Relaxed point defects in ZnInTeAs (Pmn21)

Each is one defect in a periodic cell, named by the atoms that it adds and removes. Nearby atoms may have rearranged, and its site needn't be the most stable one. Unless it was free, the lattice is the bulk crystal's, which may come from another functional.

In in place of one Te atom (As12In13Te11Zn12, charge -2, atomic moments summing to 0.5 μB), relaxed in r2SCAN+rVV10:
48
Lattice="0 8.6028 -6.0858 0 8.6028 6.0858 12.8941 0 0" pbc="T T T"
Te 2.114 9.628 -4.49
Te 10.737 9.634 -4.473
Te 6.426 9.635 -4.426
Zn 2.149 7.395 -3.026
Zn 10.753 7.392 -3.025
Zn 6.449 7.411 -2.95
In 2.121 11.947 -2.808
In 10.789 11.946 -2.799
In 6.458 11.992 -2.793
Te 0.002 7.589 -1.453
Te 4.283 7.555 -1.439
Te 8.621 7.551 -1.437
As 4.285 3.094 -1.329
As 8.594 3.108 -1.31
As 12.89 3.222 -1.291
As 0.01 11.693 -1.279
As 4.302 11.788 -1.332
As 8.61 11.786 -1.318
Zn 12.853 1.19 -0.02
Zn 4.289 9.792 0.02
Zn 8.623 9.783 0.031
In 12.874 14.038 -0.042
Zn 4.28 1.124 0.083
Zn 8.572 1.143 0.102
Zn 0.013 9.731 0.101
In 4.27 5.2 0.223
In 8.642 5.216 0.245
In 0.015 5.315 0.269
In 4.26 13.861 0.283
In 8.626 13.858 0.3
Te 2.201 9.606 1.599
Te 6.455 9.621 1.571
Te 10.722 9.611 1.61
As 6.453 5.448 1.674
As 2.07 14.014 1.689
As 6.438 14.03 1.748
As 10.815 13.999 1.708
As 2.18 5.491 1.758
As 10.75 5.501 1.775
Zn 6.463 7.419 3.077
Zn 2.167 7.436 3.25
Zn 10.726 7.453 3.269
In 2.126 11.933 3.257
In 6.443 11.914 3.292
In 10.751 11.931 3.28
In 0.03 7.728 4.551
Te 4.386 7.552 4.662
Te 8.523 7.566 4.688

In in place of one As atom (As11In13Te12Zn12, charge -2), loosely relaxed in r2SCAN+rVV10:
48
Lattice="0 8.6028 -6.0858 0 8.6028 6.0858 12.8941 0 0" pbc="T T T"
Te 2.184 9.623 -4.538
Te 10.705 9.62 -4.54
Te 6.446 9.684 -4.497
Zn 6.458 7.478 -3.037
Zn 2.183 7.501 -2.942
Zn 10.725 7.5 -2.942
In 2.09 11.99 -2.849
In 10.803 11.982 -2.846
In 6.448 11.975 -2.736
Te 0.008 7.548 -1.416
Te 4.35 7.631 -1.44
Te 8.559 7.629 -1.437
As 4.275 11.775 -1.353
As 0 3.117 -1.313
As 4.293 3.151 -1.32
As 8.602 3.154 -1.323
As 8.619 11.782 -1.348
In 0.001 11.549 -1.231
Zn 4.306 1.137 0.023
Zn 8.583 1.137 0.019
Zn 12.892 1.122 0.044
Zn 4.287 9.824 0.063
Zn 8.595 9.825 0.063
In 0 5.244 0.208
In 4.313 5.283 0.198
In 8.587 5.282 0.202
In 0.012 13.807 0.233
Zn 12.885 9.597 0.275
In 4.275 13.817 0.28
In 8.63 13.821 0.284
Te 6.442 9.655 1.621
As 6.448 5.429 1.702
As 2.182 5.482 1.651
As 10.716 5.478 1.658
Te 2.215 9.585 1.707
Te 10.669 9.586 1.71
As 6.452 14.054 1.732
As 2.152 14.122 1.785
As 10.757 14.125 1.779
Zn 2.17 7.383 3.144
Zn 6.444 7.413 3.068
Zn 10.723 7.382 3.145
In 2.137 11.977 3.274
In 6.447 11.967 3.301
In 10.757 11.982 3.271
Te 0 7.571 4.638
Te 4.335 7.522 4.661
Te 8.557 7.522 4.658

In in place of one As atom (As11In13Te12Zn12, charge -1, atomic moments summing to 0.5 μB), relaxed in r2SCAN+rVV10:
48
Lattice="0 8.6028 -6.0858 0 8.6028 6.0858 12.8941 0 0" pbc="T T T"
Te 2.185 9.589 -4.571
Te 10.695 9.618 -4.558
Te 6.44 9.668 -4.493
Zn 6.446 7.48 -3.007
Zn 2.207 7.5 -2.945
Zn 10.703 7.525 -2.941
In 2.199 11.846 -2.821
In 10.719 11.926 -2.848
In 6.452 11.98 -2.79
Te 0.012 7.552 -1.44
Te 4.335 7.614 -1.408
Te 8.559 7.631 -1.422
As 12.891 3.135 -1.316
As 4.301 3.156 -1.323
As 8.588 3.156 -1.328
In 12.886 11.637 -1.283
As 4.338 11.766 -1.32
As 8.576 11.788 -1.335
Zn 4.325 1.138 0.007
Zn 8.564 1.143 0.012
Zn 12.879 1.126 0.028
Zn 4.333 9.805 0.072
Zn 8.569 9.825 0.057
In 4.283 5.262 0.228
In 8.586 5.277 0.202
In 12.889 5.228 0.252
Zn 0.039 9.523 0.27
In 4.279 13.845 0.264
In 12.885 13.816 0.32
In 8.622 13.858 0.259
Te 10.704 9.647 1.645
Te 6.457 9.656 1.644
As 2.156 5.411 1.728
As 6.442 5.444 1.689
As 10.709 5.465 1.688
Te 2.222 9.609 1.684
As 6.45 14.087 1.718
As 2.168 14.122 1.787
As 10.723 14.143 1.796
Zn 2.149 7.374 3.136
Zn 6.452 7.415 3.07
Zn 10.747 7.419 3.11
In 2.144 11.993 3.29
In 6.444 11.995 3.282
In 10.746 12.004 3.287
Te 4.328 7.534 4.634
Te 8.578 7.55 4.626
Te 12.888 7.538 4.651

In in place of one Zn atom (As12In13Te12Zn11, charge +1), relaxed in r2SCAN+rVV10:
48
Lattice="0 8.6028 -6.0858 0 8.6028 6.0858 12.8941 0 0" pbc="T T T"
Te 6.443 9.631 -4.469
Te 2.251 9.629 -4.397
Te 10.638 9.628 -4.398
Zn 6.452 7.442 -2.972
Zn 2.167 7.39 -2.932
Zn 10.736 7.392 -2.933
In 2.164 12 -2.757
In 6.445 11.95 -2.801
In 10.726 11.997 -2.757
As 0 3.306 -1.413
Te 0.003 7.594 -1.434
Te 4.314 7.578 -1.418
Te 8.587 7.577 -1.418
As 4.312 3.15 -1.309
As 8.579 3.149 -1.311
As 12.892 11.744 -1.316
As 4.311 11.757 -1.297
As 8.579 11.755 -1.297
Zn 4.334 1.156 0.034
Zn 8.551 1.156 0.035
In 12.892 1.178 0.045
Zn 4.298 9.772 0.075
Zn 8.59 9.77 0.075
Zn 12.89 9.774 0.075
In 4.323 5.254 0.236
In 8.573 5.252 0.236
In 4.323 13.866 0.239
In 8.573 13.864 0.239
In 0 5.317 0.28
In 0 13.799 0.291
Te 2.144 9.627 1.611
Te 6.444 9.63 1.609
Te 10.744 9.625 1.612
As 2.172 5.446 1.716
As 10.723 5.445 1.718
As 6.448 5.453 1.74
As 2.169 14.064 1.714
As 6.447 14.063 1.742
As 10.726 14.064 1.715
Zn 2.203 7.432 3.082
Zn 6.45 7.447 3.102
Zn 10.696 7.431 3.084
In 2.217 11.951 3.245
In 10.676 11.951 3.245
In 6.445 11.942 3.268
Te 0.002 7.453 4.585
Te 4.309 7.572 4.648
Te 8.589 7.571 4.649

In in place of one Zn atom (As12In13Te12Zn11, charge -1), relaxed in r2SCAN+rVV10:
48
Lattice="0 8.6028 -6.0858 0 8.6028 6.0858 12.8941 0 0" pbc="T T T"
Te 6.442 9.698 -4.454
Te 2.197 9.735 -4.367
Te 10.646 9.76 -4.327
Zn 2.182 7.531 -2.945
Zn 6.441 7.525 -2.938
Zn 10.705 7.536 -2.931
In 6.444 11.997 -2.75
In 2.118 12.042 -2.737
In 10.769 12.058 -2.711
As 4.315 3.121 -1.376
As 8.581 3.135 -1.377
Te -0.001 7.561 -1.442
Te 4.309 7.609 -1.389
Te 8.573 7.609 -1.387
As 0.001 3.127 -1.254
As 4.292 11.819 -1.265
As 8.591 11.835 -1.253
As 0.003 11.652 -1.209
In 12.833 0.511 -0.205
Zn 4.273 1.221 0.126
Zn 8.601 1.234 0.119
Zn 0.001 9.661 0.107
Zn 4.271 9.816 0.078
Zn 8.621 9.821 0.077
In 4.373 5.202 0.178
In 8.546 5.209 0.188
In 0.01 5.247 0.261
In 0.001 13.812 0.301
In 4.305 13.907 0.289
In 8.582 13.916 0.304
As 2.252 5.433 1.636
As 10.668 5.437 1.647
Te 6.447 9.643 1.582
As 6.455 5.47 1.743
Te 2.151 9.684 1.656
Te 10.743 9.689 1.655
As 2.152 14.14 1.761
As 6.438 14.132 1.785
As 10.744 14.154 1.763
Zn 2.321 7.438 3.01
Zn 10.605 7.446 3.012
Zn 6.469 7.472 3.115
In 6.447 11.954 3.233
In 2.101 12.039 3.323
In 10.797 12.047 3.321
Te 0.016 6.663 3.978
Te 4.329 7.62 4.69
Te 8.601 7.629 4.7

Te in place of one As atom (As23In24Te25Zn24, charge +1), relaxed in r2SCAN+rVV10:
96
Lattice="0 8.6028 -12.1716 0 -8.6028 -12.1716 -12.8941 8.6028 0" pbc="T T T"
Te -2.154 1.011 -22.744
As -6.451 5.455 -22.606
In -2.36 3.359 -21.194
Zn -10.726 7.428 -21.233
In -6.486 3.352 -21.056
Te 0.001 -1.058 -19.71
Te -8.589 7.562 -19.688
As -8.618 3.152 -19.562
Te -0.001 3.177 -19.568
As -4.346 3.147 -19.542
Zn -4.316 1.143 -18.192
Zn -8.578 9.746 -18.192
Zn -0.002 0.991 -18.081
In 0 -3.361 -17.995
In -8.604 5.252 -18.008
In -4.323 5.283 -18.027
Te -6.458 1.033 -16.649
Te -2.179 1.038 -16.628
Te -10.717 9.641 -16.63
Te -6.437 9.636 -16.647
As -2.15 -3.142 -16.517
As -10.746 5.461 -16.517
As -6.456 5.455 -16.525
As -2.201 5.463 -16.497
Zn -6.442 -1.16 -15.155
Zn -6.449 7.443 -15.153
Zn -2.155 -1.162 -15.136
Zn -10.736 7.442 -15.137
Zn -2.168 7.457 -15.128
In -6.453 3.35 -14.974
In -10.742 3.352 -14.969
In -2.153 3.351 -14.948
In -10.745 11.955 -14.949
Te -8.579 -1.024 -13.6
Te -4.304 -1.015 -13.607
Te 0.001 -1.022 -13.608
Te -8.588 7.588 -13.607
Te -4.314 7.578 -13.598
Te -0.002 7.578 -13.61
As -0.002 -5.449 -13.492
As -8.596 3.153 -13.478
As -4.309 3.157 -13.481
As -0.001 3.159 -13.48
As -8.589 11.76 -13.481
Zn -0.004 -7.43 -12.119
Zn -8.578 1.166 -12.109
Zn -4.301 1.173 -12.106
Zn -0.003 1.171 -12.112
Zn -8.599 9.776 -12.107
Zn -4.318 9.767 -12.107
In -4.323 -3.331 -11.948
In 0 -3.349 -11.946
In -8.572 5.272 -11.948
In -4.299 5.259 -11.927
In 0 5.262 -11.928
In -8.596 13.863 -11.928
Te -10.744 1.011 -10.576
Te -6.442 1.037 -10.552
Te -2.149 1.041 -10.568
Te -10.75 9.643 -10.567
Te -6.456 9.64 -10.554
As -2.158 -3.103 -10.471
As -10.737 5.498 -10.471
As -6.444 5.456 -10.434
As -2.149 5.45 -10.445
As -10.745 14.054 -10.445
Zn -6.445 -1.16 -9.061
Zn -2.168 -1.137 -9.061
Zn -6.445 7.444 -9.061
Zn -2.165 7.427 -9.061
Zn -10.724 7.464 -9.061
In -10.536 3.357 -9.023
In -6.411 3.352 -8.884
In -2.142 3.352 -8.885
In -10.754 11.955 -8.885
Te -4.305 -1.011 -7.515
Te 0.001 -1 -7.543
Te -8.587 7.591 -7.517
Te -4.302 7.562 -7.516
As -8.55 3.147 -7.37
As -4.279 3.154 -7.391
As -0.001 3.159 -7.397
Zn -4.286 1.174 -6.013
Zn -0.003 1.179 -6.02
Zn -8.612 9.774 -6.013
In -8.575 5.283 -5.856
In -4.291 5.252 -5.836
In -0.001 -3.129 -5.697
Te -2.141 1.031 -4.467
Te -10.757 9.633 -4.468
As -6.44 5.455 -4.354
As -10.696 5.465 -4.324
Zn -10.728 7.458 -2.954
In -6.444 3.35 -2.801
In -2.156 3.352 -2.797
As -4.301 3.152 -1.305

As in place of one Te atom (As25In24Te23Zn24, charge -1), relaxed in r2SCAN+rVV10:
96
Lattice="0 8.6028 -12.1716 0 -8.6028 -12.1716 -12.8941 8.6028 0" pbc="T T T"
Te -2.153 1.033 -22.73
As -6.446 5.454 -22.62
Zn -10.74 7.44 -21.23
In -6.447 3.353 -21.053
In -2.125 3.366 -21.063
Te 0.001 -1.024 -19.682
Te -8.582 7.58 -19.692
As -8.606 3.145 -19.578
As -4.29 3.167 -19.577
As -0.002 3.204 -19.544
Zn -4.305 1.182 -18.199
Zn -0.002 1.197 -18.205
Zn -8.594 9.786 -18.199
In -0.001 -3.376 -18.033
In -8.597 5.25 -18.021
In -4.284 5.279 -18.014
Te -2.151 1.034 -16.651
Te -10.747 9.636 -16.651
Te -6.441 9.637 -16.651
Te -6.456 1.033 -16.65
As -2.112 5.465 -16.568
As -2.146 -3.15 -16.535
As -10.749 5.452 -16.535
As -6.445 5.451 -16.532
Zn -6.453 -1.167 -15.152
Zn -2.139 -1.164 -15.154
Zn -10.75 7.439 -15.155
Zn -6.437 7.438 -15.152
Zn -2.152 7.432 -15.17
In -10.753 3.331 -14.992
In -6.445 3.351 -14.967
In -2.133 3.378 -15.001
In -10.764 11.981 -15
Te -8.601 -1.023 -13.602
Te -4.296 -1.025 -13.612
Te -12.892 7.573 -13.601
Te -8.595 7.577 -13.612
Te -4.294 7.581 -13.601
Te -0.001 7.577 -13.611
As -0.002 -5.442 -13.486
As -8.605 3.164 -13.488
As -4.281 3.155 -13.497
As -0.002 3.153 -13.487
As -8.616 11.756 -13.497
Zn -0.005 -7.431 -12.113
Zn -8.601 1.178 -12.109
Zn -4.273 1.172 -12.107
Zn -0.005 1.173 -12.096
Zn -8.624 9.772 -12.107
Zn -4.301 9.783 -12.11
In -0.001 -3.351 -11.907
In -4.276 -3.336 -11.919
In -8.619 5.266 -11.919
In -4.295 5.255 -11.931
In -0.001 5.262 -11.932
In -8.6 13.858 -11.932
Te -10.749 1.033 -10.558
Te -6.443 1.037 -10.569
Te -10.754 9.605 -10.55
Te -6.455 9.64 -10.568
Te -2.145 1 -10.547
As -2.143 -3.109 -10.419
As -10.753 5.494 -10.42
As -6.45 5.453 -10.449
As -2.148 5.452 -10.437
As -10.746 14.054 -10.437
Zn -6.418 -1.161 -9.065
Zn -6.477 7.441 -9.066
Zn -2.151 7.44 -9.058
Zn -1.956 -1.17 -8.933
In -2.127 3.329 -8.895
In -10.772 3.367 -8.891
In -6.449 3.352 -8.882
Zn -10.941 7.436 -8.939
In -10.769 11.932 -8.896
Te -4.263 -1.029 -7.538
As 0 -1.013 -7.541
Te -8.634 7.574 -7.541
Te -4.312 7.58 -7.522
As -4.29 3.146 -7.406
As -0.001 3.097 -7.381
As -8.607 3.168 -7.406
Zn -0.001 0.965 -6.163
In -0.001 -3.124 -6.007
Zn -4.279 1.152 -6.028
Zn -8.617 9.754 -6.028
In -8.613 5.28 -5.843
In -4.299 5.251 -5.85
Te -2.125 1.018 -4.499
Te -10.772 9.62 -4.499
As -10.784 5.463 -4.397
As -6.451 5.451 -4.362
Zn -10.743 7.43 -2.999
In -2.144 3.332 -2.822
In -6.452 3.351 -2.796
As -4.292 3.165 -1.317

Zn in place of one In atom (As24In23Te24Zn25, charge -1), relaxed in r2SCAN+rVV10:
96
Lattice="0 8.6028 -12.1716 0 -8.6028 -12.1716 -12.8941 8.6028 0" pbc="T T T"
Te -2.143 1.034 -22.732
As -6.423 5.447 -22.624
Zn -10.738 7.436 -21.244
In -6.438 3.348 -21.058
In -2.132 3.407 -21.107
Te -12.89 7.575 -19.693
Te -8.591 7.567 -19.692
As -8.596 3.145 -19.577
As -4.273 3.155 -19.59
As 0 3.155 -19.588
Zn -4.28 1.174 -18.203
Zn -0.002 1.18 -18.2
Zn -8.617 9.773 -18.199
In 0 -3.349 -18.01
In -8.603 5.247 -18.012
In -4.292 5.25 -18.021
Te -6.445 1.027 -16.663
Te -6.45 9.63 -16.661
Te -2.142 1.012 -16.64
Te -10.756 9.613 -16.639
As -2.147 -3.156 -16.521
As -10.746 5.445 -16.521
As -6.444 5.446 -16.534
As -2.145 5.45 -16.526
Zn -6.429 -1.168 -15.153
Zn -6.457 7.432 -15.153
Zn -2.136 7.439 -15.151
Zn -2.1 -1.18 -15.115
Zn -10.793 7.42 -15.115
In -6.459 3.343 -14.971
In -2.145 3.341 -14.974
In -10.748 11.943 -14.975
In -2.093 -5.245 -14.927
In -10.8 3.356 -14.927
Te -8.588 -1.026 -13.61
Te -4.288 -1.034 -13.605
Te -8.602 7.566 -13.607
Te -4.299 7.579 -13.611
Te -12.889 16.184 -13.598
Te 0.001 -1.137 -13.537
As -4.301 3.147 -13.49
As 0.001 3.131 -13.481
As -8.607 3.161 -13.488
As -8.593 11.748 -13.49
As 0.001 -5.327 -13.38
Zn 0.001 1.102 -12.151
Zn -12.893 1.214 -12.137
Zn -8.608 1.178 -12.11
Zn -4.293 1.161 -12.109
Zn -8.607 9.76 -12.109
Zn -4.287 9.783 -12.111
In -4.23 -3.347 -11.899
Zn 0.001 -3.343 -11.944
In 0.001 5.248 -11.938
In -8.662 5.254 -11.901
In -4.312 5.256 -11.935
In -8.58 13.857 -11.935
Te -10.75 1.031 -10.559
Te -6.449 1.026 -10.562
Te -2.141 1.015 -10.567
Te -10.754 9.615 -10.566
Te -6.447 9.628 -10.564
As -2.013 -3.151 -10.543
As -10.879 5.445 -10.544
As -6.47 5.446 -10.453
As -2.154 5.451 -10.45
As -10.738 14.05 -10.451
Zn -6.433 -1.175 -9.066
Zn -2.136 -1.222 -9.108
Zn -10.758 7.373 -9.112
Zn -6.458 7.425 -9.067
Zn -2.146 7.442 -9.073
In -6.457 3.349 -8.885
In -2.147 3.339 -8.9
In -10.761 3.403 -8.934
In -10.746 11.939 -8.899
Te -4.276 -1.033 -7.528
Te 0.001 -1.031 -7.526
Te -8.617 7.566 -7.53
Te -4.299 7.57 -7.522
As -4.298 3.149 -7.406
As -8.621 3.151 -7.416
As -0.001 3.15 -7.402
Zn -4.282 1.164 -6.024
Zn -0.005 1.159 -6.024
Zn -8.617 9.761 -6.023
In 0 -3.349 -5.855
In -8.6 5.249 -5.85
In -4.29 5.25 -5.84
Te -2.143 1.043 -4.462
Te -10.756 9.643 -4.463
As -10.747 5.448 -4.356
As -6.449 5.448 -4.362
Zn -10.745 7.437 -2.98
In -6.435 3.345 -2.799
As -4.287 3.164 -1.317
